Relaxed structures: RbLiCdS2

In RbLiCdS2, one Li atom in 5 was replaced by Be, Na or Pd. All runs used one cell of 25 atoms, in which the atoms and the lattice relaxed.

RbLiCdS2 (I-4m2), relaxed in r2SCAN+rVV10:
{"group": "I-4m2", "cell": {"a": 4.165, "c": 13.688}, "sites": [["Cd", "2c", 0, 0.5, 0.25], ["Li", "2d", 0, 0.5, 0.75], ["Rb", "2a", 0, 0, 0], ["S", "4e", 0, 0, 0.3556]]}

Be substituting for Li in RbLiCdS2 (I-4m2), 1 in 5, relaxed in r2SCAN:
{"group": "I-4", "cell": {"a": 9.492, "c": 13.909}, "sites": [["Be", "2c", 0, 0.5, 0.25], ["Cd", "2d", 0, 0.5, 0.75], ["Cd", "8g", 0.1004, 0.8103, 0.2483], ["Li", "8g", 0.1054, 0.7972, 0.7421], ["Rb", "2a", 0, 0, 0], ["Rb", "8g", 0.0995, 0.2989, 0.4987], ["S", "4e", 0, 0, 0.3571], ["S", "8g", 0.0877, 0.3307, 0.1575], ["S", "8g", 0.0901, 0.2962, 0.8555]]}

Be substituting for Li in RbLiCdS2 (I-4m2), 1 in 5, relaxed in PBEsol:
{"group": "I-4", "cell": {"a": 9.379, "c": 13.73}, "sites": [["Be", "2b", 0, 0, 0.5], ["Cd", "2a", 0, 0, 0], ["Cd", "8g", 0.1007, 0.3108, 0.4987], ["Li", "8g", 0.106, 0.2976, 0.9926], ["Rb", "2c", 0, 0.5, 0.25], ["Rb", "8g", 0.0992, 0.7995, 0.7487], ["S", "4f", 0, 0.5, 0.6092], ["S", "8g", 0.0874, 0.8305, 0.4059], ["S", "8g", 0.0902, 0.7964, 0.1072]]}

Be substituting for Li in RbLiCdS2 (I-4m2), 1 in 5, relaxed in r2SCAN+rVV10:
{"group": "I-4", "cell": {"a": 9.419, "c": 13.726}, "sites": [["Be", "2b", 0, 0, 0.5], ["Cd", "2a", 0, 0, 0], ["Cd", "8g", 0.1004, 0.311, 0.498], ["Li", "8g", 0.106, 0.2974, 0.9924], ["Rb", "2c", 0, 0.5, 0.25], ["Rb", "8g", 0.1013, 0.7984, 0.7495], ["S", "4f", 0, 0.5, 0.6091], ["S", "8g", 0.0885, 0.8302, 0.4056], ["S", "8g", 0.0902, 0.7966, 0.1077]]}

Na substituting for Li in RbLiCdS2 (I-4m2), 1 in 5, relaxed in r2SCAN:
{"group": "I-4", "cell": {"a": 9.462, "c": 13.869}, "sites": [["Cd", "2d", 0, 0.5, 0.75], ["Cd", "8g", 0.101, 0.8032, 0.2496], ["Li", "8g", 0.0982, 0.7983, 0.7487], ["Na", "2c", 0, 0.5, 0.25], ["Rb", "2a", 0, 0, 0], ["Rb", "8g", 0.1007, 0.2997, 0.5012], ["S", "4e", 0, 0, 0.3543], ["S", "8g", 0.1013, 0.3018, 0.8535], ["S", "8g", 0.1068, 0.2867, 0.1459]]}

Na substituting for Li in RbLiCdS2 (I-4m2), 1 in 5, relaxed in PBEsol:
{"group": "I-4", "cell": {"a": 9.359, "c": 13.672}, "sites": [["Cd", "2d", 0, 0.5, 0.75], ["Cd", "8g", 0.1011, 0.8039, 0.2497], ["Li", "8g", 0.0982, 0.7981, 0.7481], ["Na", "2c", 0, 0.5, 0.25], ["Rb", "2a", 0, 0, 0], ["Rb", "8g", 0.1012, 0.3, 0.5012], ["S", "4e", 0, 0, 0.3565], ["S", "8g", 0.1008, 0.3018, 0.8555], ["S", "8g", 0.1072, 0.2858, 0.1443]]}

Na substituting for Li in RbLiCdS2 (I-4m2), 1 in 5, relaxed in r2SCAN+rVV10:
{"group": "I-4", "cell": {"a": 9.394, "c": 13.7}, "sites": [["Cd", "2d", 0, 0.5, 0.75], ["Cd", "8g", 0.1009, 0.8032, 0.2496], ["Li", "8g", 0.0982, 0.7983, 0.7486], ["Na", "2c", 0, 0.5, 0.25], ["Rb", "2a", 0, 0, 0], ["Rb", "8g", 0.1, 0.3, 0.5007], ["S", "4e", 0, 0, 0.3561], ["S", "8g", 0.1012, 0.3018, 0.8554], ["S", "8g", 0.1069, 0.2868, 0.144]]}

Pd substituting for Li in RbLiCdS2 (I-4m2), 1 in 5, spin-polarized, relaxed in r2SCAN:
25
Lattice="-4.1324 -8.4426 0 8.2818 -4.2297 0 -2.0747 6.3361 7.0147" pbc="T T T"
Rb 4.078 -8.491 0.009
Rb -4.092 -8.388 0.032
Rb 0.063 -8.408 0.009
Rb -0.048 -4.281 0.032
S 2.064 -6.155 1.887
S 6.21 -2.301 1.887
S -2.07 -6.335 2.099
S -2.111 -2.192 2.052
S 2.102 -2.035 2.052
Li -2.013 -4.252 3.428
Li 2.092 -4.155 3.433
Li -2.1 -0.072 3.433
Li 2.005 0.025 3.428
Cd 0.106 -6.361 3.474
Cd 4.036 -6.368 3.465
Cd -0.004 -2.113 3.486
Cd 4.238 -2.088 3.465
Cd -0.114 2.134 3.474
Pd 2.071 -8.45 4.183
S 0.004 -4.232 4.902
S 4.137 -4.228 4.89
S -0.012 0.005 4.902
S -4.045 -4.222 5.052
S 4.036 -0.005 5.052
Rb 2.062 2.108 6.998

Pd substituting for Li in RbLiCdS2 (I-4m2), 1 in 5, spin-polarized, relaxed in PBEsol:
25
Lattice="-4.0724 -8.3454 0 8.1616 -4.1811 0 -2.0446 6.2632 6.9197" pbc="T T T"
Rb 4.018 -8.397 0.014
Rb -4.029 -8.286 0.033
Rb 0.063 -8.308 0.014
Rb -0.052 -4.237 0.033
S 2.033 -6.088 1.83
S 6.121 -2.271 1.83
S -2.04 -6.262 2.046
S -2.085 -2.164 1.995
S 2.077 -2.014 1.995
Cd 0.111 -6.296 3.432
Cd 3.969 -6.304 3.424
Li -1.985 -4.204 3.375
Li 2.065 -4.108 3.379
Cd -0.004 -2.089 3.435
Cd 4.184 -2.055 3.424
Li -2.073 -0.07 3.379
Li 1.977 0.026 3.375
Cd -0.119 2.118 3.432
Pd 6.113 -0.007 4.146
S 4.077 -4.18 4.845
S -0.001 -4.183 4.858
S -0.007 0.004 4.858
S -3.978 -4.172 5.01
S 3.97 -0.006 5.01
Rb 2.032 2.084 6.904

Pd substituting for Li in RbLiCdS2 (I-4m2), 1 in 5, spin-polarized, relaxed in r2SCAN+rVV10 (doubtful: this method may have relaxed the cell to another structure than the given one):
25
Lattice="-4.1077 -8.3521 0 8.2219 -4.1793 0 -2.0571 6.2657 6.9125" pbc="T T T"
Rb 4.072 -8.391 0.018
Rb 0.032 -8.321 0.018
S 2.047 -6.148 1.869
S 6.164 -2.212 1.869
S -2.059 -6.266 2.034
S -2.091 -2.143 2.01
S 2.081 -2.038 2.01
Cd 0.06 -6.278 3.448
Li -2.043 -4.196 3.424
Li 2.066 -4.133 3.407
Cd -0.005 -2.09 3.449
Li -2.076 -0.048 3.407
Li 2.033 0.015 3.424
Cd -0.07 2.097 3.448
Cd 4.04 -6.288 3.452
Cd 4.172 -2.072 3.452
Pd 2.052 -8.356 3.7
S -0.008 -4.183 4.886
S 4.106 -4.18 4.879
S -0.002 0.002 4.886
S -4.107 -4.183 5.01
S 4.097 0.003 5.01
Rb -6.145 -2.086 6.906
Rb -2.087 2.085 6.906
Rb 2.049 2.086 6.904
